Relaxed structures from a DFT study of the reaction InCH3(g) → InCH3* (adsorption of a growth species) on clean AlN(0001)-2×2 with Al adatoms

They can include metastable forms and reference structures, such as a clean host or a free molecule. Learned potentials proposed many of the starting structures, and made any amorphous part.

A slab (Al51B3CF9H12InN48), relaxed in r2SCAN+rVV10 with the first 45 atoms held:
125
Lattice="10.7519 0 0 -5.3759 9.3114 0 0 0 30" pbc="T T F"
F 3.006 1.156 6
F 8.248 2.026 6
F -0.502 3.026 6
F -2.37 4.259 6
F 2.872 5.129 6
F 4.874 6.13 6
F 3.006 7.363 6
F -2.504 8.233 6
F -0.502 9.234 6
B 3.584 0 6.457
B -1.792 3.104 6.457
B 3.584 6.208 6.457
H 8.96 0 6.987
H 0.896 1.552 6.987
H 6.272 1.552 6.987
H 3.584 3.104 6.987
H 0.896 4.656 6.987
H 6.272 4.656 6.987
H -1.792 6.208 6.987
H -4.48 7.76 6.987
H 0.896 7.76 6.987
N 3.584 0 7.997
N 8.96 0 7.997
N 0.896 1.552 7.997
N 6.272 1.552 7.997
N -1.792 3.104 7.997
N 3.584 3.104 7.997
N 0.896 4.656 7.997
N 6.272 4.656 7.997
N -1.792 6.208 7.997
N 3.584 6.208 7.997
N -4.48 7.76 7.997
N 0.896 7.76 7.997
Al 1.792 0 8.585
Al 7.168 0 8.585
Al -0.896 1.552 8.585
Al 4.48 1.552 8.585
Al 1.792 3.104 8.585
Al 7.168 3.104 8.585
Al -0.896 4.656 8.585
Al 4.48 4.656 8.585
Al -3.584 6.208 8.585
Al 1.792 6.208 8.585
Al -0.896 7.76 8.585
Al 4.48 7.76 8.585
N 1.784 0.003 10.473
N -0.887 1.545 10.471
N 4.481 1.559 10.47
N 1.79 3.101 10.468
N 7.159 3.106 10.468
N 4.485 4.649 10.467
N -0.892 4.665 10.47
N -3.584 6.207 10.461
N 1.782 6.209 10.473
N -0.888 7.754 10.475
N 4.485 7.765 10.471
N 1.79 9.307 10.464
Al 3.584 0 11.074
Al 8.961 0.001 11.085
Al 0.897 1.549 11.108
Al 6.272 1.554 11.084
Al -1.792 3.104 11.064
Al 3.586 3.108 11.093
Al 0.896 4.657 11.093
Al 6.269 4.658 11.1
Al -1.794 6.209 11.093
Al 3.583 6.204 11.073
Al -4.477 7.76 11.092
Al 0.896 7.756 11.108
N 8.96 3.101 12.942
N 8.956 0.005 12.957
N 0.899 1.549 13.009
N 6.275 1.549 12.953
N 3.583 3.11 12.968
N 0.898 4.652 12.972
N 6.269 4.664 12.981
N -1.799 6.211 12.968
N 3.58 6.201 12.955
N -4.472 7.758 12.966
N 0.898 7.757 13.009
N -1.79 9.309 12.962
Al 7.178 0.018 13.585
Al 4.485 1.557 13.568
Al 9.835 1.554 13.579
Al 1.803 3.116 13.594
Al 7.17 3.104 13.572
Al -0.905 4.652 13.568
Al 4.477 4.661 13.611
Al -3.586 6.211 13.616
Al 1.806 6.188 13.595
Al -0.913 7.757 13.589
Al 4.479 7.757 13.563
Al -3.571 9.291 13.595
N 4.494 1.565 15.42
N 7.175 3.093 15.433
N -0.914 4.649 15.419
N 4.477 7.762 15.397
N 7.176 0.01 15.485
N 9.842 1.55 15.481
N 1.796 3.104 15.498
N 4.461 4.662 15.495
N -3.579 6.226 15.499
N 1.788 6.183 15.505
N -0.9 7.757 15.495
N -3.561 9.303 15.505
Al 0.888 1.542 15.922
Al 0.907 7.759 15.921
Al 6.28 1.57 16.115
Al 3.597 3.103 16.147
Al 8.941 3.106 16.116
Al 6.267 4.662 16.121
Al -1.797 6.195 16.148
Al 3.618 0.018 16.16
Al 0.863 4.635 16.161
Al 3.6 6.228 16.162
Al 6.246 7.756 16.161
Al 3.597 9.29 16.167
Al 4.484 1.548 17.989
Al -0.897 4.649 17.988
Al 4.472 7.775 17.982
In 6.684 3.901 18.552
C 6.94 3.45 20.656
H 7.339 2.443 20.77
H 7.631 4.161 21.109
H 5.98 3.517 21.168

A slab (Al51B3CF9H12InN48), relaxed in r2SCAN+rVV10 with the first 45 atoms held:
125
Lattice="10.7519 0 0 -5.3759 9.3114 0 0 0 30" pbc="T T F"
F 3.006 1.156 6
F 8.248 2.026 6
F -0.502 3.026 6
F -2.37 4.259 6
F 2.872 5.129 6
F 4.874 6.13 6
F 3.006 7.363 6
F -2.504 8.233 6
F -0.502 9.234 6
B 3.584 0 6.457
B -1.792 3.104 6.457
B 3.584 6.208 6.457
H 8.96 0 6.987
H 0.896 1.552 6.987
H 6.272 1.552 6.987
H 3.584 3.104 6.987
H 0.896 4.656 6.987
H 6.272 4.656 6.987
H -1.792 6.208 6.987
H -4.48 7.76 6.987
H 0.896 7.76 6.987
N 3.584 0 7.997
N 8.96 0 7.997
N 0.896 1.552 7.997
N 6.272 1.552 7.997
N -1.792 3.104 7.997
N 3.584 3.104 7.997
N 0.896 4.656 7.997
N 6.272 4.656 7.997
N -1.792 6.208 7.997
N 3.584 6.208 7.997
N -4.48 7.76 7.997
N 0.896 7.76 7.997
Al 1.792 0 8.585
Al 7.168 0 8.585
Al -0.896 1.552 8.585
Al 4.48 1.552 8.585
Al 1.792 3.104 8.585
Al 7.168 3.104 8.585
Al -0.896 4.656 8.585
Al 4.48 4.656 8.585
Al -3.584 6.208 8.585
Al 1.792 6.208 8.585
Al -0.896 7.76 8.585
Al 4.48 7.76 8.585
N 1.783 0.003 10.475
N -0.889 1.544 10.474
N 4.485 1.557 10.47
N 1.789 3.1 10.464
N 7.16 3.104 10.467
N 4.487 4.649 10.468
N -0.894 4.663 10.471
N -3.584 6.207 10.461
N 1.781 6.212 10.471
N -0.889 7.754 10.473
N 4.485 7.768 10.47
N 1.791 9.308 10.468
Al 3.583 0 11.074
Al 8.961 0 11.093
Al 0.893 1.55 11.108
Al 6.274 1.556 11.093
Al 3.586 3.105 11.084
Al 8.957 3.101 11.073
Al 0.896 4.657 11.085
Al 6.276 4.654 11.1
Al -1.793 6.21 11.092
Al 3.584 6.207 11.064
Al -4.478 7.759 11.093
Al 0.893 7.759 11.108
N 3.581 6.206 12.943
N 3.581 0 12.962
N 8.956 0 12.973
N 0.892 1.553 13.009
N 6.278 1.554 12.968
N 3.58 3.105 12.953
N 8.956 3.097 12.955
N 0.902 4.654 12.957
N 6.28 4.657 12.981
N -1.797 6.214 12.966
N -4.473 7.755 12.969
N 0.892 7.761 13.009
Al 7.173 0.016 13.595
Al 4.481 1.558 13.568
Al 9.832 1.553 13.595
Al 1.802 3.121 13.585
Al 7.174 3.103 13.61
Al -0.898 4.654 13.563
Al 4.479 4.657 13.572
Al -3.58 6.208 13.616
Al 1.804 6.19 13.579
Al 4.481 7.749 13.569
Al -0.92 7.761 13.596
Al -3.577 9.295 13.589
N 4.484 1.57 15.419
N -0.892 4.654 15.397
N 4.466 4.656 15.432
N 4.484 7.74 15.42
N 7.167 0.003 15.499
N 9.837 1.537 15.505
N 1.797 3.117 15.485
N 7.182 3.09 15.495
N -3.57 6.221 15.499
N 1.797 6.194 15.481
N -0.915 7.775 15.506
N -3.584 9.307 15.496
Al 0.891 1.562 15.923
Al 0.891 7.748 15.923
Al 6.264 1.562 16.149
Al 3.596 3.118 16.117
Al 6.279 4.655 16.121
Al 3.594 6.192 16.116
Al 6.264 7.75 16.149
Al 3.584 0.039 16.161
Al -1.783 3.127 16.161
Al 0.871 4.655 16.169
Al -1.782 6.183 16.162
Al 3.583 9.273 16.161
Al 4.476 1.555 17.991
Al -0.878 4.656 17.983
Al 4.474 7.757 17.989
In 5.42 4.65 18.553
C 4.92 4.628 20.661
H 3.843 4.531 20.786
H 5.416 3.787 21.146
H 5.254 5.552 21.135

A slab (Al51B3CF9H12InN48), relaxed in r2SCAN+rVV10 with the first 45 atoms held:
125
Lattice="10.7519 0 0 -5.3759 9.3114 0 0 0 30" pbc="T T F"
F 3.006 1.156 6
F 8.248 2.026 6
F -0.502 3.026 6
F -2.37 4.259 6
F 2.872 5.129 6
F 4.874 6.13 6
F 3.006 7.363 6
F -2.504 8.233 6
F -0.502 9.234 6
B 3.584 0 6.457
B -1.792 3.104 6.457
B 3.584 6.208 6.457
H 8.96 0 6.987
H 0.896 1.552 6.987
H 6.272 1.552 6.987
H 3.584 3.104 6.987
H 0.896 4.656 6.987
H 6.272 4.656 6.987
H -1.792 6.208 6.987
H -4.48 7.76 6.987
H 0.896 7.76 6.987
N 3.584 0 7.997
N 8.96 0 7.997
N 0.896 1.552 7.997
N 6.272 1.552 7.997
N -1.792 3.104 7.997
N 3.584 3.104 7.997
N 0.896 4.656 7.997
N 6.272 4.656 7.997
N -1.792 6.208 7.997
N 3.584 6.208 7.997
N -4.48 7.76 7.997
N 0.896 7.76 7.997
Al 1.792 0 8.585
Al 7.168 0 8.585
Al -0.896 1.552 8.585
Al 4.48 1.552 8.585
Al 1.792 3.104 8.585
Al 7.168 3.104 8.585
Al -0.896 4.656 8.585
Al 4.48 4.656 8.585
Al -3.584 6.208 8.585
Al 1.792 6.208 8.585
Al -0.896 7.76 8.585
Al 4.48 7.76 8.585
N 1.782 0.003 10.475
N -0.886 1.546 10.47
N 4.482 1.558 10.47
N 1.792 3.101 10.467
N 7.158 3.109 10.47
N 4.487 4.649 10.475
N -0.891 4.664 10.471
N 1.784 6.208 10.467
N 7.166 6.206 10.466
N -0.891 7.753 10.467
N 4.484 7.764 10.47
N 1.79 9.309 10.461
Al 8.961 0.001 11.084
Al 0.897 1.552 11.108
Al 6.272 1.553 11.084
Al -1.792 3.103 11.066
Al 3.586 3.105 11.093
Al 0.899 4.659 11.093
Al 6.272 4.656 11.108
Al -1.791 6.212 11.092
Al 3.58 6.206 11.073
Al -4.48 7.761 11.093
Al 0.893 7.754 11.1
Al -1.792 9.307 11.073
N 8.957 3.099 12.947
N 8.958 0.003 12.953
N 0.899 1.556 13.009
N 6.275 1.552 12.954
N 3.584 3.106 12.973
N 0.905 4.655 12.966
N 6.275 4.66 13.009
N -1.797 6.214 12.965
N 3.578 6.204 12.958
N -4.478 7.761 12.972
N 0.893 7.754 12.982
N -1.792 9.305 12.958
Al 7.168 0 13.578
Al 4.484 1.544 13.568
Al 9.835 1.553 13.579
Al 1.803 3.123 13.601
Al 7.18 3.086 13.579
Al -0.896 4.655 13.563
Al 4.463 4.661 13.589
Al -3.573 6.227 13.601
Al 1.792 6.204 13.611
Al -0.9 7.758 13.609
Al 4.471 7.759 13.568
Al -3.571 9.299 13.589
N 7.175 0.01 15.438
N 4.493 1.537 15.42
N -0.898 4.652 15.397
N 4.462 7.764 15.418
N 9.841 1.556 15.48
N 1.813 3.111 15.509
N 7.176 3.092 15.482
N 4.476 4.658 15.495
N -3.588 6.23 15.508
N 1.798 6.189 15.497
N -0.916 7.754 15.494
N -3.579 9.31 15.496
Al 0.887 1.559 15.924
Al 6.283 4.654 15.923
Al 3.596 0.001 16.147
Al 6.278 1.535 16.116
Al 0.892 7.751 16.121
Al 3.566 9.31 16.115
Al -1.78 3.126 16.167
Al 3.617 3.086 16.158
Al 0.87 4.66 16.163
Al -1.776 6.188 16.16
Al 3.58 6.22 16.15
Al 6.239 7.779 16.164
Al 4.48 1.563 17.993
Al -0.905 4.641 17.981
Al 4.471 7.772 17.984
In 1.224 8.538 18.557
C 1.449 8.985 20.666
H 7.287 0.652 20.789
H 2.075 8.23 21.142
H 0.472 8.985 21.147

A slab (Al51B3CF9H12InN48), relaxed in r2SCAN+rVV10 with the first 45 atoms held:
125
Lattice="10.7519 0 0 -5.3759 9.3114 0 0 0 30" pbc="T T F"
F 3.006 1.156 6
F 8.248 2.026 6
F -0.502 3.026 6
F -2.37 4.259 6
F 2.872 5.129 6
F 4.874 6.13 6
F 3.006 7.363 6
F -2.504 8.233 6
F -0.502 9.234 6
B 3.584 0 6.457
B -1.792 3.104 6.457
B 3.584 6.208 6.457
H 8.96 0 6.987
H 0.896 1.552 6.987
H 6.272 1.552 6.987
H 3.584 3.104 6.987
H 0.896 4.656 6.987
H 6.272 4.656 6.987
H -1.792 6.208 6.987
H -4.48 7.76 6.987
H 0.896 7.76 6.987
N 3.584 0 7.997
N 8.96 0 7.997
N 0.896 1.552 7.997
N 6.272 1.552 7.997
N -1.792 3.104 7.997
N 3.584 3.104 7.997
N 0.896 4.656 7.997
N 6.272 4.656 7.997
N -1.792 6.208 7.997
N 3.584 6.208 7.997
N -4.48 7.76 7.997
N 0.896 7.76 7.997
Al 1.792 0 8.585
Al 7.168 0 8.585
Al -0.896 1.552 8.585
Al 4.48 1.552 8.585
Al 1.792 3.104 8.585
Al 7.168 3.104 8.585
Al -0.896 4.656 8.585
Al 4.48 4.656 8.585
Al -3.584 6.208 8.585
Al 1.792 6.208 8.585
Al -0.896 7.76 8.585
Al 4.48 7.76 8.585
N 1.784 0 10.472
N 7.167 0 10.466
N -0.892 1.545 10.472
N 4.485 1.557 10.47
N 1.789 3.099 10.462
N 7.161 3.104 10.472
N 4.49 4.649 10.469
N -0.894 4.663 10.47
N -3.583 6.207 10.466
N 1.781 6.212 10.469
N -0.892 7.754 10.472
N 4.485 7.768 10.47
Al 3.583 0 11.076
Al 8.96 0 11.095
Al 0.892 1.546 11.101
Al 6.272 1.554 11.095
Al -1.791 3.103 11.076
Al 3.585 3.105 11.083
Al 0.895 4.657 11.083
Al 6.277 4.654 11.101
Al -1.789 6.209 11.095
Al 3.584 6.207 11.064
Al -4.48 7.76 11.095
Al 0.892 7.763 11.101
N 3.581 6.202 12.941
N 3.58 0.002 12.964
N 0.89 1.542 12.992
N 6.273 1.555 12.974
N -1.789 3.101 12.964
N 3.579 3.109 12.952
N 0.902 4.654 12.952
N 6.286 4.657 12.99
N -1.79 6.211 12.974
N 0.89 7.771 12.991
N 6.273 7.754 12.974
N 3.579 9.31 12.974
Al 7.172 0.015 13.601
Al 9.839 1.549 13.595
Al 4.471 1.564 13.583
Al 1.794 3.109 13.572
Al 7.181 3.093 13.595
Al -0.882 4.654 13.583
Al 4.474 4.657 13.565
Al -3.573 6.219 13.601
Al 1.796 6.202 13.566
Al 4.471 7.744 13.583
Al -0.912 7.766 13.595
Al -3.578 9.296 13.595
N 4.456 1.592 15.433
N 1.782 3.087 15.446
N -0.851 4.655 15.433
N 4.5 4.656 15.44
N 1.782 6.223 15.441
N 4.456 7.717 15.433
N 7.165 0.022 15.503
N 9.836 1.537 15.5
N 7.19 3.093 15.498
N -3.563 6.217 15.502
N -0.916 7.775 15.499
N -3.586 9.288 15.5
Al 0.891 1.544 15.951
Al 6.281 4.654 15.953
Al 0.891 7.765 15.952
Al 3.588 0.039 16.164
Al 6.238 1.567 16.163
Al -1.762 3.124 16.164
Al 3.553 3.159 16.159
Al 0.956 4.656 16.162
Al -1.762 6.187 16.163
Al 3.552 6.151 16.158
Al 6.238 7.744 16.164
Al 3.587 9.272 16.164
Al 4.489 1.544 18.013
Al -0.918 4.658 18.015
Al 4.488 7.771 18.014
In 2.696 4.66 18.412
C 2.708 4.657 20.574
H 2.243 3.745 20.945
H 3.732 4.71 20.94
H 2.152 5.517 20.947

A slab (Al51B3CF9H12InN48), relaxed in r2SCAN+rVV10 with the first 45 atoms held:
125
Lattice="10.7519 0 0 -5.3759 9.3114 0 0 0 30" pbc="T T F"
F 3.006 1.156 6
F 8.248 2.026 6
F -0.502 3.026 6
F -2.37 4.259 6
F 2.872 5.129 6
F 4.874 6.13 6
F 3.006 7.363 6
F -2.504 8.233 6
F -0.502 9.234 6
B 3.584 0 6.457
B -1.792 3.104 6.457
B 3.584 6.208 6.457
H 8.96 0 6.987
H 0.896 1.552 6.987
H 6.272 1.552 6.987
H 3.584 3.104 6.987
H 0.896 4.656 6.987
H 6.272 4.656 6.987
H -1.792 6.208 6.987
H -4.48 7.76 6.987
H 0.896 7.76 6.987
N 3.584 0 7.997
N 8.96 0 7.997
N 0.896 1.552 7.997
N 6.272 1.552 7.997
N -1.792 3.104 7.997
N 3.584 3.104 7.997
N 0.896 4.656 7.997
N 6.272 4.656 7.997
N -1.792 6.208 7.997
N 3.584 6.208 7.997
N -4.48 7.76 7.997
N 0.896 7.76 7.997
Al 1.792 0 8.585
Al 7.168 0 8.585
Al -0.896 1.552 8.585
Al 4.48 1.552 8.585
Al 1.792 3.104 8.585
Al 7.168 3.104 8.585
Al -0.896 4.656 8.585
Al 4.48 4.656 8.585
Al -3.584 6.208 8.585
Al 1.792 6.208 8.585
Al -0.896 7.76 8.585
Al 4.48 7.76 8.585
N 1.781 0.004 10.471
N -0.888 1.545 10.471
N 4.483 1.559 10.47
N 1.789 3.1 10.464
N 7.159 3.11 10.469
N 4.488 4.65 10.47
N -0.892 4.664 10.472
N 1.783 6.209 10.473
N 7.167 6.206 10.466
N -0.888 7.753 10.47
N 4.484 7.765 10.472
N 1.79 9.305 10.463
Al 8.961 0.002 11.088
Al 0.895 1.55 11.11
Al 6.277 1.553 11.079
Al 3.583 3.108 11.087
Al 8.959 3.103 11.068
Al 0.897 4.656 11.091
Al 6.269 4.657 11.109
Al -1.791 6.212 11.093
Al 3.583 6.204 11.073
Al -4.478 7.763 11.091
Al 0.893 7.755 11.109
Al -1.794 9.307 11.068
N 6.287 1.55 12.946
N 8.956 3.1 12.95
N -1.796 9.304 12.948
N 8.955 0.004 12.96
N 0.895 1.552 13.009
N 3.578 3.11 12.959
N 0.903 4.65 12.966
N 6.269 4.662 13.009
N -1.795 6.217 12.969
N 3.582 6.198 12.958
N -4.473 7.762 12.966
N 0.893 7.755 13.009
Al 4.489 1.55 13.539
Al 7.175 0.013 13.588
Al 9.834 1.553 13.59
Al 1.803 3.115 13.603
Al 7.176 3.09 13.583
Al -0.899 4.653 13.566
Al 4.459 4.651 13.605
Al -3.575 6.228 13.597
Al 1.803 6.187 13.592
Al -0.917 7.768 13.606
Al 4.477 7.758 13.565
Al -3.57 9.299 13.598
N 4.512 1.551 15.366
N -0.901 4.654 15.4
N 4.475 7.758 15.399
N 7.165 0.005 15.481
N 9.831 1.552 15.492
N 1.809 3.105 15.505
N 7.166 3.097 15.479
N 4.465 4.637 15.519
N -3.574 6.232 15.499
N 1.802 6.181 15.496
N -0.911 7.779 15.52
N -3.566 9.308 15.502
Al 0.884 1.55 15.935
Al 6.28 4.664 15.917
Al 0.904 7.748 15.918
Al 3.62 0.083 16.187
Al 6.235 1.551 16.162
Al 3.619 3.022 16.183
Al -1.795 3.124 16.166
Al 0.866 4.642 16.162
Al -1.774 6.189 16.169
Al 3.601 6.225 16.17
Al 6.242 7.772 16.16
Al 3.581 9.29 16.165
Al -0.901 4.65 17.986
Al 4.475 7.768 17.985
Al 3.925 1.564 18.397
In 6.375 1.532 18.992
H 9.004 1.592 19.715
C 8.093 1.468 20.297
H 8.105 0.501 20.804
H 8.012 2.255 21.047

A slab (Al51B3CF9H12InN48), relaxed in r2SCAN+rVV10 with the first 45 atoms held:
125
Lattice="10.7519 0 0 -5.3759 9.3114 0 0 0 30" pbc="T T F"
F 3.006 1.156 6
F 8.248 2.026 6
F -0.502 3.026 6
F -2.37 4.259 6
F 2.872 5.129 6
F 4.874 6.13 6
F 3.006 7.363 6
F -2.504 8.233 6
F -0.502 9.234 6
B 3.584 0 6.457
B -1.792 3.104 6.457
B 3.584 6.208 6.457
H 8.96 0 6.987
H 0.896 1.552 6.987
H 6.272 1.552 6.987
H 3.584 3.104 6.987
H 0.896 4.656 6.987
H 6.272 4.656 6.987
H -1.792 6.208 6.987
H -4.48 7.76 6.987
H 0.896 7.76 6.987
N 3.584 0 7.997
N 8.96 0 7.997
N 0.896 1.552 7.997
N 6.272 1.552 7.997
N -1.792 3.104 7.997
N 3.584 3.104 7.997
N 0.896 4.656 7.997
N 6.272 4.656 7.997
N -1.792 6.208 7.997
N 3.584 6.208 7.997
N -4.48 7.76 7.997
N 0.896 7.76 7.997
Al 1.792 0 8.585
Al 7.168 0 8.585
Al -0.896 1.552 8.585
Al 4.48 1.552 8.585
Al 1.792 3.104 8.585
Al 7.168 3.104 8.585
Al -0.896 4.656 8.585
Al 4.48 4.656 8.585
Al -3.584 6.208 8.585
Al 1.792 6.208 8.585
Al -0.896 7.76 8.585
Al 4.48 7.76 8.585
N 1.782 0.003 10.47
N -0.89 1.546 10.473
N 4.484 1.559 10.47
N 1.787 3.099 10.463
N 7.159 3.107 10.47
N -0.894 4.662 10.472
N 4.491 4.651 10.469
N 1.782 6.21 10.471
N 7.167 6.206 10.466
N -0.887 7.752 10.471
N 4.485 7.768 10.472
N 1.79 9.307 10.464
Al 8.959 0.002 11.091
Al 0.894 1.548 11.109
Al 6.276 1.554 11.087
Al 3.583 3.109 11.079
Al 8.957 3.102 11.074
Al 0.897 4.657 11.088
Al 6.274 4.654 11.109
Al -1.79 6.211 11.091
Al 3.583 6.206 11.068
Al -4.477 7.763 11.093
Al 0.895 7.758 11.109
Al -1.794 9.308 11.068
N 3.575 3.117 12.946
N 3.582 6.203 12.949
N -1.796 9.305 12.948
N 8.951 0.004 12.966
N 0.893 1.547 13.009
N 6.28 1.551 12.959
N 8.953 3.098 12.959
N 0.902 4.653 12.961
N 6.279 4.657 13.009
N -1.793 6.215 12.966
N -4.471 7.761 12.969
N 0.897 7.76 13.008
Al 4.474 1.559 13.539
Al 7.172 0.016 13.603
Al 9.832 1.552 13.592
Al 1.8 3.116 13.589
Al 7.174 3.083 13.605
Al -0.896 4.653 13.567
Al 4.464 4.657 13.582
Al -3.571 6.226 13.598
Al 1.804 6.19 13.59
Al -0.913 7.765 13.597
Al 4.479 7.757 13.566
Al -3.567 9.297 13.605
N 4.462 1.579 15.367
N -0.894 4.652 15.401
N 4.48 7.756 15.4
N 7.159 0.016 15.506
N 9.826 1.548 15.497
N 1.798 3.103 15.483
N 7.159 3.083 15.52
N 4.475 4.651 15.477
N -3.567 6.229 15.501
N 1.805 6.186 15.492
N -0.907 7.773 15.5
N -3.562 9.307 15.519
Al 0.881 1.552 15.916
Al 6.274 4.667 15.918
Al 0.901 7.748 15.936
Al 3.636 0.07 16.182
Al 6.182 1.542 16.185
Al -1.786 3.129 16.171
Al 3.603 3.073 16.163
Al 0.879 4.643 16.166
Al -1.765 6.19 16.162
Al 3.603 6.215 16.166
Al 6.245 7.766 16.17
Al 3.586 9.279 16.162
Al -0.887 4.655 17.987
Al 4.474 7.751 17.987
Al 4.751 1.058 18.392
In 3.566 3.206 18.991
H 2.196 5.446 19.731
C 2.791 4.736 20.302
H 3.635 5.25 20.766
H 2.187 4.277 21.085
